Relaxed crystal structures

CaPtSi (Pnma), relaxed in r2SCAN:
{"group": "Pnma", "cell": {"a": 7.155, "b": 4.353, "c": 7.177}, "sites": [["Ca", "4c", 0.0059, 0.25, 0.1877], ["Pt", "4c", 0.3102, 0.25, 0.9027], ["Si", "4c", 0.1733, 0.25, 0.5825]]}

LiCaCd (Pnma), relaxed in r2SCAN:
{"group": "Pnma", "cell": {"a": 7.794, "b": 4.889, "c": 8.116}, "sites": [["Ca", "4c", -0.002, 0.25, 0.6942], ["Li", "4c", 0.1729, 0.25, 0.0833], ["Cd", "4c", 0.3021, 0.25, 0.4093]]}

CaMgCd (Pnma), relaxed in r2SCAN:
{"group": "Pnma", "cell": {"a": 7.708, "b": 4.719, "c": 8.948}, "sites": [["Ca", "4c", 0.0261, 0.25, 0.6799], ["Mg", "4c", 0.1459, 0.25, 0.0558], ["Cd", "4c", 0.2697, 0.25, 0.3713]]}

LiCaHg (Pnma), relaxed in r2SCAN:
{"group": "Pnma", "cell": {"a": 7.493, "b": 4.475, "c": 8.923}, "sites": [["Ca", "4c", 0.0371, 0.25, 0.6779], ["Li", "4c", 0.1347, 0.25, 0.0581], ["Hg", "4c", 0.2649, 0.25, 0.3743]]}

CaMgAg (Pnma), relaxed in PBEsol:
{"group": "Pnma", "cell": {"a": 7.41, "b": 4.468, "c": 8.744}, "sites": [["Ca", "4c", 0.0343, 0.25, 0.6764], ["Mg", "4c", 0.1404, 0.25, 0.0595], ["Ag", "4c", 0.2658, 0.25, 0.3718]]}

CaAgCd (Pnma), relaxed in PBEsol:
{"group": "Pnma", "cell": {"a": 7.307, "b": 4.441, "c": 8.641}, "sites": [["Ca", "4c", 0.036, 0.25, 0.6836], ["Cd", "4c", 0.1475, 0.25, 0.0606], ["Ag", "4c", 0.2614, 0.25, 0.3733]]}

NaCaHg (Pnma), relaxed in PBEsol:
{"group": "Pnma", "cell": {"a": 7.92, "b": 4.429, "c": 9.697}, "sites": [["Ca", "4c", 0.049, 0.25, 0.6666], ["Na", "4c", 0.1303, 0.25, 0.0522], ["Hg", "4c", 0.2386, 0.25, 0.3553]]}

LiCaGa (Pnma), relaxed in PBEsol:
{"group": "Pnma", "cell": {"a": 7.416, "b": 4.692, "c": 7.573}, "sites": [["Ca", "4c", -0.006, 0.25, 0.6945], ["Li", "4c", 0.1776, 0.25, 0.09], ["Ga", "4c", 0.3164, 0.25, 0.4161]]}

CaMgHg (Pnma), relaxed in r2SCAN:
{"group": "Pnma", "cell": {"a": 7.528, "b": 4.679, "c": 8.808}, "sites": [["Ca", "4c", 0.0296, 0.25, 0.6775], ["Mg", "4c", 0.1431, 0.25, 0.0559], ["Hg", "4c", 0.2672, 0.25, 0.3706]]}
